Relaxed point defects in Hg2CdTeSe2 (Cmc21)

Each is one defect in a periodic cell, named by the atoms that it adds and removes. Nearby atoms may have rearranged, and its site needn't be the most stable one. Unless it was free, the lattice is the bulk crystal's, which may come from another functional.

Te in place of one Hg atom (Cd8Hg15Se16Te9, charge +2), loosely relaxed in r2SCAN+rVV10:
48
Lattice="0 7.655 -7.2613 0 7.655 7.2613 13.2524 0 0" pbc="T T T"
Te 6.645 8.932 -4.688
Se 4.377 5.133 -4.61
Se 8.863 5.09 -4.609
Te 13.151 5.109 -4.578
Se 2.206 8.915 -4.512
Se 10.965 8.932 -4.53
Cd 6.641 6.246 -3.838
Cd 13.192 10.106 -3.808
Hg 2.2 6.271 -3.626
Hg 10.879 6.471 -3.555
Hg 4.498 10.216 -3.575
Hg 8.832 10.26 -3.549
Se 4.432 2.786 -1.075
Se 8.937 2.639 -0.961
Se 2.267 6.448 -0.978
Te 6.686 6.361 -1.028
Te 13.201 10.198 -1.007
Se 2.204 13.971 -1.03
Se 10.981 13.992 -0.995
Te 6.655 14.1 -1.013
Te 0.051 2.373 -0.882
Se 11.074 6.331 -0.921
Se 4.361 10.232 -0.939
Se 8.879 10.183 -0.92
Cd 6.663 1.509 -0.243
Cd 0.093 5.238 -0.154
Cd 6.613 9.057 -0.209
Cd 13.184 12.859 -0.132
Te 2.475 1.171 -0.008
Hg 10.988 8.815 0.032
Hg 2.195 8.946 -0.006
Hg 4.514 12.703 0.006
Hg 8.849 12.66 0.003
Hg 10.687 0.996 0.147
Hg 8.919 5.114 0.086
Hg 4.408 5.337 0.123
Te 13.146 5.124 2.643
Te 6.705 8.905 2.614
Se 4.369 5.046 2.733
Se 8.846 5.058 2.713
Se 2.292 8.908 2.667
Se 11.039 8.967 2.694
Cd 6.616 6.223 3.447
Cd 0.068 10.051 3.427
Hg 4.462 10.256 3.423
Hg 2.19 6.392 3.457
Hg 10.88 6.517 3.609
Hg 8.906 10.289 3.641

Te in place of one Cd atom (Cd7Hg16Se16Te9, charge +2), relaxed in r2SCAN+rVV10:
48
Lattice="0 7.655 -7.2613 0 7.655 7.2613 13.2524 0 0" pbc="T T T"
Te 13.239 5.074 -4.736
Te 6.633 8.879 -4.673
Se 4.379 5.081 -4.555
Se 8.888 5.072 -4.555
Se 2.411 8.827 -4.545
Se 10.851 8.851 -4.546
Te 0.026 10.057 -3.919
Cd 6.64 6.197 -3.786
Hg 2.209 6.256 -3.574
Hg 11.028 6.306 -3.573
Hg 4.517 10.3 -3.575
Hg 8.742 10.329 -3.594
Te 0.001 2.53 -0.973
Se 4.38 2.571 -0.979
Se 8.878 2.565 -0.976
Te 6.619 6.411 -0.992
Te 13.247 10.199 -1.039
Se 8.856 10.282 -0.953
Te 6.632 14.037 -1.034
Se 11.052 6.338 -0.932
Se 2.207 6.355 -0.935
Se 4.398 10.277 -0.939
Se 2.307 14.077 -0.934
Se 10.97 14.064 -0.926
Cd 0.022 13.006 -0.299
Cd 6.628 1.425 -0.223
Cd 6.633 9.096 -0.17
Hg 4.382 5.05 -0.05
Hg 8.856 5.049 -0.068
Cd 0.012 5.183 -0.07
Hg 2.401 8.821 -0.05
Hg 10.827 8.797 -0.064
Hg 2.289 1.265 -0.004
Hg 10.971 1.252 -0.002
Hg 4.427 12.753 0.069
Hg 8.837 12.753 0.069
Se 4.389 5.062 2.628
Se 8.857 5.086 2.614
Se 2.212 8.913 2.614
Te 6.615 8.932 2.631
Se 11.029 8.93 2.601
Te 13.23 5.266 2.784
Cd 6.62 6.232 3.413
Cd 13.249 10.066 3.465
Hg 4.34 10.226 3.605
Hg 8.882 10.22 3.614
Hg 2.476 6.512 3.699
Hg 10.738 6.556 3.72

Hg in place of one Se atom (Cd8Hg17Se15Te8, charge -2), loosely relaxed in r2SCAN+rVV10:
48
Lattice="0 7.655 -7.2613 0 7.655 7.2613 13.2524 0 0" pbc="T T T"
Hg 2.69 9.513 -5.065
Te 0.185 5.038 -4.656
Se 8.801 5.039 -4.605
Se 10.89 8.853 -4.59
Te 6.274 9.035 -4.605
Se 4.078 5.5 -4.4
Hg 11.082 6.245 -3.853
Cd 6.562 6.327 -3.925
Hg 8.645 10.136 -3.817
Cd 13.147 9.922 -3.644
Hg 1.244 7.529 -3.339
Hg 3.63 10.361 -2.753
Te 0.034 2.485 -1.165
Se 2.276 13.687 -1.243
Se 4.356 2.457 -1.115
Te 6.647 6.329 -1.053
Se 11.116 6.305 -1.082
Se 8.978 10.205 -1.087
Se 2.371 6.323 -1
Te 6.663 14.027 -0.999
Se 11.009 14.078 -0.983
Se 8.884 2.564 -0.911
Te 0.123 10.188 -0.835
Se 4.536 10.285 -0.333
Cd 6.6 1.442 -0.15
Cd 0.121 5.159 -0.24
Cd 6.835 8.987 -0.179
Cd 13.224 12.925 -0.17
Hg 2.117 0.705 -0.085
Hg 11.068 8.789 -0.143
Hg 11.093 1.313 0.016
Hg 4.428 4.833 0.03
Hg 8.95 5.117 -0.028
Hg 8.919 12.65 -0.013
Hg 2.379 8.638 0.207
Hg 4.411 12.948 0.292
Te 0.155 4.923 2.599
Se 10.942 8.76 2.572
Se 4.598 4.994 2.661
Se 8.934 5.06 2.657
Te 6.622 9.007 2.655
Se 2.302 8.989 2.827
Hg 2.516 6.43 3.326
Cd 13.136 9.991 3.276
Cd 6.711 6.304 3.417
Hg 11.146 6.275 3.598
Hg 4.509 10.689 3.57
Hg 8.936 10.191 3.692

Hg in place of one Se atom (Cd8Hg17Se15Te8, charge -4), loosely relaxed in r2SCAN+rVV10:
48
Lattice="0 7.655 -7.2613 0 7.655 7.2613 13.2524 0 0" pbc="T T T"
Hg 3.761 8.096 -5.134
Se 8.897 5.127 -4.586
Se 11.324 8.876 -4.629
Se 4.278 5.185 -4.443
Te 6.542 9.101 -4.444
Cd 0.645 9.72 -4.225
Cd 6.621 6.318 -3.89
Hg 9.054 10.027 -3.885
Hg 11.212 6.298 -3.803
Hg 3.176 10.492 -3.366
Hg 1.541 7.263 -3.295
Te 13.055 2.716 -1.303
Te 0.144 10.111 -1.178
Se 11.072 6.438 -1.07
Se 8.915 10.244 -1.059
Te 6.627 6.359 -1.022
Se 11.024 14.048 -0.998
Se 2.227 14.134 -1.045
Se 4.271 2.399 -0.887
Se 8.835 2.574 -0.884
Te 6.588 14.024 -0.914
Se 2.374 6.325 -0.787
Se 4.466 10.239 -0.814
Cd 0.051 12.795 -0.368
Cd 0.045 5.295 -0.155
Cd 6.722 9.068 -0.167
Hg 11.09 9.001 -0.131
Hg 11.06 1.259 -0.01
Cd 6.578 1.425 -0.026
Hg 8.958 5.162 -0.026
Hg 8.887 12.687 -0.025
Hg 4.425 4.841 0.096
Hg 2.367 8.848 0.152
Hg 4.172 12.703 0.151
Hg 1.638 1.293 0.473
Te 0.169 12.632 2.428
Te 13.25 4.95 2.64
Se 10.911 8.862 2.566
Se 4.613 5.083 2.728
Se 8.93 5.057 2.655
Te 6.666 8.972 2.667
Se 2.301 8.841 2.798
Cd 13.209 9.969 3.179
Cd 6.774 6.303 3.52
Hg 2.364 6.237 3.555
Hg 11.056 6.395 3.574
Hg 8.903 10.296 3.708
Hg 4.414 10.407 3.75

Hg in place of one Se atom (Cd8Hg17Se15Te8, charge -1, atomic moments summing to 0.6 μB), relaxed in r2SCAN+rVV10:
48
Lattice="0 7.655 -7.2613 0 7.655 7.2613 13.2524 0 0" pbc="T T T"
Hg 2.562 9.43 -5.047
Se 8.807 5.041 -4.571
Te 0.156 5.074 -4.601
Se 10.929 8.826 -4.575
Te 6.6 8.879 -4.641
Se 4.074 5.379 -4.459
Cd 6.505 6.151 -3.833
Hg 11.049 6.246 -3.748
Hg 8.835 10.207 -3.659
Cd 13.155 9.884 -3.618
Hg 4.512 10.383 -3.363
Hg 1.266 7.497 -3.282
Se 4.465 2.562 -1.151
Te 13.168 2.543 -1.101
Se 2.325 6.311 -0.978
Te 6.65 6.338 -1.006
Se 11.066 6.342 -1.01
Se 8.898 10.187 -0.979
Se 2.298 13.909 -1.015
Te 6.646 13.99 -0.979
Se 10.999 14.024 -0.967
Se 8.889 2.549 -0.946
Te 0.04 10.255 -0.82
Se 4.377 10.211 -0.745
Hg 2.264 1.153 -0.413
Cd 6.628 1.405 -0.199
Cd 0.071 5.218 -0.19
Cd 6.667 9.028 -0.174
Cd 13.251 12.98 -0.11
Hg 10.994 1.203 0.029
Hg 4.416 4.925 0.042
Hg 8.933 5.062 -0.02
Hg 11.018 8.815 -0.047
Hg 8.905 12.653 0.031
Hg 2.235 8.689 0.123
Hg 4.452 12.708 0.243
Te 0.068 4.891 2.632
Se 11.008 8.781 2.646
Te 6.644 8.967 2.641
Se 8.897 5.056 2.666
Se 4.465 5.16 2.684
Se 2.295 8.92 2.767
Cd 13.211 10.028 3.333
Hg 4.447 10.532 3.42
Cd 6.699 6.277 3.464
Hg 11.08 6.289 3.621
Hg 2.251 6.391 3.591
Hg 8.956 10.198 3.644

Hg in place of one Se atom (Cd8Hg17Se15Te8, charge -3, atomic moments summing to 0.6 μB), loosely relaxed in r2SCAN+rVV10:
48
Lattice="0 7.655 -7.2613 0 7.655 7.2613 13.2524 0 0" pbc="T T T"
Hg 3.833 8.123 -5.21
Se 8.887 5.07 -4.609
Se 11.262 8.918 -4.593
Se 4.264 5.26 -4.461
Te 6.598 9.078 -4.508
Cd 0.553 9.855 -4.048
Cd 6.652 6.306 -3.905
Hg 11.103 6.353 -3.808
Hg 9.043 10.114 -3.768
Hg 1.396 7.293 -3.478
Hg 3.228 10.399 -3.388
Te 13.145 2.635 -1.125
Se 11.077 6.387 -1.059
Te 0.092 10.127 -1.096
Se 2.233 14.071 -1.052
Se 2.355 6.409 -0.977
Te 6.645 6.374 -1.04
Se 8.942 10.236 -1.002
Te 6.587 14.038 -0.956
Se 11.054 14.058 -0.969
Se 4.244 2.437 -0.895
Se 8.833 2.578 -0.948
Se 4.47 10.244 -0.832
Cd 0.059 12.802 -0.284
Cd 0.101 5.32 -0.19
Cd 6.718 9.073 -0.176
Cd 6.569 1.449 -0.091
Hg 11.069 8.903 -0.078
Hg 8.891 12.728 -0.051
Hg 10.954 1.265 0.029
Hg 4.393 4.922 -0.002
Hg 8.943 5.129 -0.031
Hg 2.362 8.861 0.126
Hg 4.234 12.696 0.141
Hg 1.623 1.099 0.531
Te 0.085 12.597 2.523
Te 0.043 4.996 2.615
Se 11.037 8.833 2.62
Se 4.567 5.027 2.655
Se 8.901 5.074 2.654
Te 6.645 8.978 2.654
Se 2.383 8.866 2.775
Cd 0.068 9.932 3.343
Hg 2.415 6.281 3.545
Cd 6.694 6.285 3.477
Hg 11.031 6.342 3.614
Hg 8.956 10.204 3.628
Hg 4.46 10.474 3.773

Hg in place of one Te atom (Cd8Hg17Se16Te7, charge +2), relaxed in r2SCAN+rVV10:
48
Lattice="0 7.655 -7.2613 0 7.655 7.2613 13.2524 0 0" pbc="T T T"
Te 13.25 5.062 -4.663
Te 6.637 8.911 -4.655
Se 10.987 8.897 -4.563
Se 4.405 5.061 -4.541
Se 8.871 5.071 -4.548
Se 2.276 8.889 -4.542
Cd 0.006 10.059 -4.15
Cd 6.638 6.24 -3.79
Hg 2.273 6.372 -3.681
Hg 10.989 6.398 -3.667
Hg 4.421 10.272 -3.689
Hg 8.85 10.279 -3.682
Te 0.002 2.531 -1.023
Se 2.168 6.37 -0.996
Te 6.614 6.423 -0.99
Se 11.067 6.359 -0.988
Se 4.364 10.308 -1.002
Se 8.893 10.293 -0.997
Se 2.306 14.043 -0.96
Te 6.638 14.046 -1.03
Se 10.96 14.039 -0.972
Se 4.363 2.575 -0.928
Se 8.886 2.581 -0.943
Hg 13.249 10.176 -0.93
Cd 6.629 1.437 -0.206
Cd 6.624 9.138 -0.222
Cd 13.25 5.181 -0.058
Cd 0.007 13.259 -0.12
Hg 2.259 1.235 0.027
Hg 10.984 1.233 0.002
Hg 4.352 5.079 -0.04
Hg 8.866 5.077 -0.04
Hg 10.568 8.646 0.115
Hg 2.708 8.65 0.113
Hg 4.437 12.766 0.09
Hg 8.838 12.753 0.082
Se 4.407 5.088 2.634
Se 8.877 5.09 2.632
Te 6.63 8.935 2.594
Se 2.276 8.913 2.673
Se 10.996 8.936 2.672
Te 0.013 5.146 2.763
Cd 6.643 6.24 3.418
Cd 0.018 10.028 3.414
Hg 2.364 6.422 3.639
Hg 10.92 6.445 3.622
Hg 4.415 10.233 3.685
Hg 8.839 10.248 3.671

Hg in place of one Te atom (Cd8Hg17Se16Te7, charge -2), relaxed in r2SCAN+rVV10:
48
Lattice="0 7.655 -7.2613 0 7.655 7.2613 13.2524 0 0" pbc="T T T"
Se 8.866 5.05 -4.659
Te 6.653 8.867 -4.679
Se 4.35 5.061 -4.575
Se 10.915 8.822 -4.627
Se 2.396 8.859 -4.603
Te 0.016 5.116 -4.426
Cd 0.027 9.899 -4.155
Cd 6.624 6.152 -3.796
Hg 4.512 10.317 -3.568
Hg 8.837 10.27 -3.573
Hg 10.902 6.331 -3.438
Hg 2.284 6.417 -3.393
Hg 13.106 8.668 -1.635
Se 4.374 2.585 -0.97
Se 8.885 2.603 -1.024
Te 6.645 6.296 -0.976
Se 4.38 10.097 -0.967
Se 8.915 10.07 -0.961
Te 6.613 14.056 -1.032
Te -0.001 2.49 -0.87
Se 2.249 13.945 -0.922
Se 11.076 13.946 -0.908
Se 2.19 6.647 -0.764
Se 11.051 6.59 -0.81
Cd 6.648 1.464 -0.225
Cd 0.01 5.246 -0.171
Cd 6.638 9.036 -0.224
Hg 4.213 5.131 -0.095
Hg 8.829 12.584 -0.149
Hg 2.329 1.132 -0.018
Hg 10.881 1.134 -0.041
Hg 9.023 5.099 0.002
Hg 4.431 12.561 -0.016
Cd 0.062 12.73 -0.009
Hg 1.658 10.359 0.103
Hg 11.575 10.502 0.183
Se 4.393 5.089 2.626
Se 2.188 8.833 2.571
Se 11.094 8.829 2.562
Te 6.622 8.983 2.628
Te 0.007 5.006 2.721
Se 8.878 5.08 2.683
Cd 6.624 6.269 3.391
Hg 9.041 10.179 3.523
Cd 0.015 9.974 3.566
Hg 4.217 10.171 3.595
Hg 2.282 6.436 3.66
Hg 11.006 6.454 3.691

Hg in place of one Te atom (Cd8Hg17Se16Te7, charge -4), relaxed in r2SCAN+rVV10:
48
Lattice="0 7.655 -7.2613 0 7.655 7.2613 13.2524 0 0" pbc="T T T"
Se 4.372 5.038 -4.608
Se 8.853 5.029 -4.631
Te 0.018 5.064 -4.597
Te 6.598 8.899 -4.615
Se 10.972 8.834 -4.515
Se 2.183 8.889 -4.543
Cd 6.618 6.172 -3.804
Hg 8.864 10.247 -3.565
Hg 10.963 6.273 -3.478
Hg 2.283 6.384 -3.491
Cd 13.155 9.977 -3.515
Hg 4.319 10.213 -3.496
Hg 1.593 10.662 -1.338
Se 4.426 2.54 -0.952
Se 8.827 2.585 -0.957
Te 6.656 6.244 -0.972
Hg 11.702 10.512 -0.961
Te 6.601 13.987 -1.009
Se 10.976 14.122 -0.979
Te 0.028 2.542 -0.905
Se 2.307 6.487 -0.863
Se 11.02 6.595 -0.872
Se 8.858 10.086 -0.926
Se 2.204 13.998 -0.941
Se 4.398 10.009 -0.843
Cd 6.635 1.366 -0.167
Cd 0.004 5.306 -0.233
Cd 13.174 12.772 -0.167
Cd 6.662 8.937 -0.136
Hg 4.357 12.534 -0.053
Hg 8.91 12.599 -0.085
Hg 4.281 5.029 0.013
Hg 9.086 5.086 -0.015
Hg 2.363 1.134 0.069
Hg 10.949 1.267 0.084
Hg 0.218 8.501 0.203
Se 11.074 8.962 2.444
Se 2.217 8.929 2.518
Te 13.22 4.997 2.632
Se 4.34 5.046 2.722
Se 8.902 5.074 2.688
Te 6.659 8.915 2.691
Cd 6.618 6.191 3.402
Cd 0.005 9.986 3.548
Hg 2.167 6.532 3.607
Hg 11.066 6.592 3.585
Hg 4.252 10.146 3.625
Hg 9.076 10.144 3.63

Hg in place of one Te atom (Cd8Hg17Se16Te7, charge -1, atomic moments summing to 0.7 μB), relaxed in r2SCAN+rVV10:
48
Lattice="0 7.655 -7.2613 0 7.655 7.2613 13.2524 0 0" pbc="T T T"
Se 4.379 5.093 -4.574
Se 8.861 5.072 -4.634
Se 2.385 8.83 -4.628
Se 10.913 8.807 -4.638
Te 6.642 8.954 -4.591
Te 0.004 5.123 -4.488
Cd 0.022 9.917 -4.246
Cd 6.639 6.225 -3.784
Hg 4.398 10.313 -3.533
Hg 8.914 10.268 -3.534
Hg 10.91 6.313 -3.428
Hg 2.294 6.377 -3.406
Hg 13.192 8.542 -1.787
Se 4.364 2.572 -0.973
Se 8.879 2.6 -1.001
Te 6.64 6.327 -0.96
Se 2.209 13.903 -0.954
Se 11.079 13.933 -0.963
Te 6.623 14.094 -1.012
Te 0.002 2.485 -0.85
Se 4.291 10.14 -0.902
Se 8.977 10.126 -0.896
Se 2.207 6.617 -0.784
Se 11.058 6.609 -0.81
Cd 6.633 1.496 -0.152
Cd 0.008 5.244 -0.193
Cd 6.625 9.056 -0.192
Hg 4.231 5.1 -0.068
Hg 8.837 12.65 -0.099
Cd 0.01 12.679 -0.074
Hg 2.333 1.089 -0.041
Hg 10.889 1.127 -0.049
Hg 9.031 5.111 -0.026
Hg 4.444 12.633 -0.008
Hg 1.589 10.214 0.106
Hg 11.651 10.255 0.166
Se 4.398 5.092 2.649
Se 2.19 8.88 2.575
Se 11.101 8.897 2.605
Te 6.624 8.987 2.642
Te 0.008 5.029 2.695
Se 8.866 5.071 2.669
Cd 6.633 6.274 3.407
Hg 2.282 6.427 3.626
Hg 10.979 6.427 3.614
Cd 0.038 10.028 3.604
Hg 4.242 10.218 3.589
Hg 9.003 10.207 3.56

Hg in place of one Te atom (Cd8Hg17Se16Te7, charge -3, atomic moments summing to 0.6 μB), relaxed in r2SCAN+rVV10:
48
Lattice="0 7.655 -7.2613 0 7.655 7.2613 13.2524 0 0" pbc="T T T"
Te 0.011 4.974 -4.665
Se 4.409 5.023 -4.573
Se 8.86 5.022 -4.598
Te 6.633 8.887 -4.591
Se 2.257 8.825 -4.538
Se 11.005 8.838 -4.447
Cd 0.003 10.091 -3.844
Cd 6.643 6.177 -3.743
Hg 11.003 6.224 -3.49
Hg 2.26 6.273 -3.512
Hg 4.389 10.231 -3.476
Hg 8.847 10.279 -3.506
Hg 1.61 10.64 -1.519
Hg 11.695 10.576 -1.247
Te 6.574 14.025 -1.003
Te 0.013 2.533 -0.917
Se 4.383 2.541 -0.908
Se 8.865 2.576 -0.911
Te 6.633 6.247 -0.921
Se 2.265 6.558 -0.903
Se 11.051 6.611 -0.899
Se 8.879 10.066 -0.867
Se 2.224 13.95 -0.9
Se 10.918 14.104 -0.917
Se 4.379 9.994 -0.824
Cd 0.019 5.305 -0.265
Cd 13.154 12.81 -0.229
Cd 6.632 1.416 -0.144
Hg 9.097 5.113 -0.054
Cd 6.653 8.949 -0.096
Hg 4.204 5.06 -0.009
Hg 4.416 12.494 -0.007
Hg 8.801 12.573 -0.049
Hg 2.299 1.128 0.064
Hg 10.968 1.249 0.156
Hg 0.166 8.645 0.226
Se 2.254 8.887 2.547
Se 11.038 8.919 2.475
Te 13.217 5.133 2.605
Se 4.344 5.034 2.71
Se 8.898 5.063 2.676
Te 6.658 8.926 2.731
Cd 6.619 6.193 3.406
Cd 0.008 9.897 3.53
Hg 2.237 6.516 3.673
Hg 10.964 6.578 3.661
Hg 4.255 10.138 3.669
Hg 9.074 10.142 3.674

Cd in place of one Se atom (Cd9Hg16Se15Te8, charge +4), relaxed in r2SCAN+rVV10:
48
Lattice="0 7.655 -7.2613 0 7.655 7.2613 13.2524 0 0" pbc="T T T"
Cd 4.417 7.4 -6.302
Te 6.359 8.827 -4.787
Se 4.381 5.116 -4.678
Se 8.899 5.183 -4.556
Te 13.09 5.221 -4.586
Se 10.754 8.857 -4.599
Cd 6.638 6.143 -3.693
Cd 12.616 10.34 -3.623
Hg 9.021 10.504 -3.496
Hg 4.748 10.632 -3.501
Hg 2.183 5.782 -3.387
Hg 10.894 6.499 -3.339
Se 4.483 2.712 -1.055
Se 9.02 2.606 -0.97
Se 4.305 9.904 -1.027
Se 11.045 13.941 -0.996
Te 6.706 14.035 -0.972
Te 13.071 2.583 -0.931
Se 2.289 6.33 -0.865
Te 6.724 6.302 -0.942
Se 8.805 10.217 -0.928
Te 13.239 10.315 -0.937
Se 11.059 6.487 -0.766
Se 2.448 14.083 -0.758
Hg 2.238 1.462 -0.694
Cd 6.765 1.559 -0.365
Cd 6.635 8.964 -0.171
Hg 4.706 12.241 -0.152
Cd 0.022 5.258 -0.094
Cd 0.093 13.028 -0.107
Hg 10.913 1.01 0.003
Hg 9.007 5.028 0.043
Hg 4.469 5.151 0.12
Hg 2.026 8.774 0.056
Hg 10.978 9.014 0.089
Hg 8.992 12.656 0.092
Te 6.688 9.033 2.626
Te 0.009 5.19 2.719
Se 8.736 5.158 2.678
Se 4.251 5.259 2.747
Se 10.929 8.925 2.718
Se 2.11 9.006 2.699
Cd 6.529 6.378 3.454
Hg 4.355 10.12 3.512
Cd 13.096 10.165 3.481
Hg 10.896 6.446 3.595
Hg 8.927 10.394 3.643
Hg 2.144 6.605 3.812

Cd in place of one Se atom (Cd9Hg16Se15Te8, charge -2), relaxed in r2SCAN+rVV10:
48
Lattice="0 7.655 -7.2613 0 7.655 7.2613 13.2524 0 0" pbc="T T T"
Cd 3.366 7.949 -4.724
Se 8.878 4.991 -4.632
Se 11.192 8.949 -4.6
Te 6.568 9.033 -4.625
Se 4.269 5.426 -4.542
Cd 0.621 9.707 -4.07
Cd 6.708 6.306 -3.917
Hg 11.045 6.371 -3.911
Hg 8.961 10.167 -3.807
Hg 3.757 10.179 -3.274
Hg 1.086 7.185 -3.131
Te 13.21 2.585 -1.127
Se 11.113 6.382 -1.113
Te 0.149 10.236 -1.135
Se 8.954 10.23 -1.059
Se 8.889 2.608 -1.009
Te 6.635 6.413 -1.048
Te 6.659 14.058 -0.999
Se 11.058 14.081 -1.003
Se 4.291 2.499 -0.931
Se 2.36 6.37 -0.816
Se 4.454 10.341 -0.636
Cd 0.076 12.894 -0.273
Cd 6.633 1.474 -0.192
Cd 0.068 5.241 -0.16
Hg 11.137 8.904 -0.203
Cd 6.735 9.107 -0.179
Hg 8.96 5.164 -0.1
Hg 8.943 12.715 -0.057
Hg 10.994 1.297 0.018
Hg 4.251 12.893 0.025
Hg 4.468 4.927 0.091
Hg 2.301 8.873 0.106
Hg 1.92 1.307 0.486
Se 11.027 8.704 2.52
Te 0.056 12.573 2.514
Te 0.12 4.85 2.638
Se 8.875 5.083 2.6
Te 6.55 9.049 2.655
Se 4.519 4.978 2.753
Se 2.301 8.887 2.763
Cd 13.202 9.917 3.335
Cd 6.668 6.321 3.442
Hg 11.073 6.211 3.598
Hg 2.379 6.299 3.562
Hg 8.986 10.082 3.575
Hg 4.269 10.482 3.723
Se 2.218 6.545 6.199

Cd in place of one Se atom (Cd9Hg16Se15Te8, charge -4), relaxed in r2SCAN+rVV10:
48
Lattice="0 7.655 -7.2613 0 7.655 7.2613 13.2524 0 0" pbc="T T T"
Cd 1.061 8.112 -5.48
Se 4.348 4.909 -4.647
Te 6.164 9.028 -4.585
Te 0.243 5.188 -4.538
Se 8.856 5.165 -4.545
Se 10.956 8.936 -4.535
Cd 6.501 6.285 -3.965
Hg 8.624 9.905 -3.826
Hg 2.814 10.36 -3.805
Hg 11.134 6.371 -3.701
Cd 0.021 10.035 -3.688
Hg 3.155 7.405 -3.555
Se 4.926 2.928 -1.253
Te 6.657 6.483 -1.089
Se 4.376 10.135 -1.122
Te 0.316 2.443 -1
Se 11.037 6.371 -0.956
Se 8.908 10.3 -1.037
Te 6.545 14.012 -0.966
Se 2.218 14.135 -0.953
Se 2.155 6.338 -0.942
Te 0.035 10.118 -0.851
Se 11.035 14.058 -0.897
Se 9.024 2.577 -0.822
Cd 6.656 9.185 -0.242
Cd 6.743 1.398 -0.09
Cd 13.241 5.095 -0.13
Cd 0.05 12.844 -0.125
Hg 11.279 1.292 0.019
Hg 8.832 5.161 0.049
Hg 10.921 8.887 0.019
Hg 4.129 12.517 -0.013
Hg 8.851 12.759 0.021
Hg 4.313 5.267 0.085
Hg 2.464 8.767 0.127
Hg 3.326 1.609 0.638
Te 6.761 8.902 2.577
Se 4.599 5.024 2.681
Se 8.927 4.973 2.714
Te 13.127 5.124 2.704
Se 10.963 9.028 2.72
Se 2.159 8.709 2.763
Cd 6.76 6.253 3.482
Hg 4.307 10.054 3.46
Cd 0.008 10.155 3.464
Hg 2.378 6.053 3.706
Hg 10.906 6.539 3.665
Hg 8.815 10.358 3.795

Cd in place of one Se atom (Cd9Hg16Se15Te8, charge +1, atomic moments summing to 0.6 μB), relaxed in r2SCAN+rVV10:
48
Lattice="0 7.655 -7.2613 0 7.655 7.2613 13.2524 0 0" pbc="T T T"
Te 0.015 5.186 -4.682
Te 6.597 8.921 -4.685
Se 10.935 8.87 -4.659
Se 4.407 5.127 -4.617
Se 8.883 5.059 -4.596
Cd 2.334 8.859 -4.422
Cd 6.667 6.237 -3.807
Cd 12.933 10.212 -3.72
Hg 10.963 6.407 -3.611
Hg 8.849 10.262 -3.646
Hg 2.295 6.114 -3.409
Hg 4.555 10.334 -3.418
Te 13.204 2.574 -1.092
Se 4.309 2.538 -0.997
Se 8.847 2.572 -0.967
Te 6.643 6.399 -1.003
Se 10.985 6.41 -0.966
Te 0.018 10.169 -0.97
Se 8.884 10.248 -0.987
Te 6.668 14.039 -1.008
Se 11.03 14.033 -0.979
Se 2.247 14.106 -1.013
Se 2.266 6.355 -0.825
Se 4.435 10.276 -0.815
Cd 6.58 1.447 -0.256
Cd 0.049 12.908 -0.257
Cd 13.199 5.228 -0.218
Hg 10.981 1.23 -0.091
Cd 6.694 9.07 -0.136
Hg 4.472 4.972 -0.013
Hg 8.888 5.042 -0.006
Hg 2.322 8.881 -0.017
Hg 10.946 8.878 0.001
Hg 8.919 12.727 0.009
Hg 4.35 12.843 -0.04
Hg 2.15 1.265 0.108
Te 0.035 5.134 2.599
Se 2.246 8.941 2.641
Se 4.383 5.047 2.665
Se 8.877 5.085 2.659
Te 6.619 8.921 2.664
Se 11.013 8.911 2.654
Cd 6.628 6.214 3.442
Cd 13.248 10.105 3.361
Hg 10.988 6.424 3.618
Hg 2.314 6.465 3.6
Hg 8.896 10.227 3.633
Hg 4.363 10.276 3.604

Cd in place of one Se atom (Cd9Hg16Se15Te8, charge +3, atomic moments summing to 0.6 μB), relaxed in r2SCAN+rVV10:
48
Lattice="0 7.655 -7.2613 0 7.655 7.2613 13.2524 0 0" pbc="T T T"
Cd 4.113 7.683 -5.584
Se 4.401 5.133 -4.666
Se 10.862 8.814 -4.68
Te 6.61 8.895 -4.705
Se 8.9 5.133 -4.635
Te 13.116 5.156 -4.645
Cd 6.695 6.145 -3.704
Cd 12.715 10.31 -3.701
Hg 9.058 10.381 -3.572
Hg 4.845 10.64 -3.476
Hg 2.174 5.778 -3.377
Hg 10.885 6.434 -3.424
Te 0.062 2.519 -0.976
Se 4.4 2.652 -1.016
Te 6.725 6.417 -0.952
Se 4.383 10.095 -0.973
Te 13.19 10.194 -0.992
Se 8.869 10.26 -0.96
Se 10.972 14.009 -0.988
Te 6.563 14.09 -0.962
Se 8.965 2.617 -0.944
Se 2.291 6.317 -0.862
Se 2.205 14.02 -0.942
Se 11.027 6.433 -0.839
Cd 6.69 1.544 -0.321
Cd 13.243 5.203 -0.186
Hg 4.327 12.58 -0.212
Cd 13.203 12.888 -0.205
Hg 11.037 1.17 -0.113
Hg 2.165 8.833 -0.118
Cd 6.679 9.091 -0.139
Hg 4.527 5.091 0.02
Hg 8.833 12.752 -0.03
Hg 2.286 1.283 0.065
Hg 8.943 5.048 0.074
Hg 10.925 8.923 0.1
Te 13.235 5.169 2.62
Se 2.191 8.973 2.565
Se 8.76 5.123 2.711
Se 4.294 5.219 2.669
Se 10.982 8.917 2.729
Te 6.708 9.035 2.652
Cd 13.214 10.095 3.438
Cd 6.552 6.359 3.477
Hg 10.916 6.423 3.618
Hg 4.342 10.04 3.609
Hg 2.162 6.577 3.686
Hg 8.972 10.379 3.679
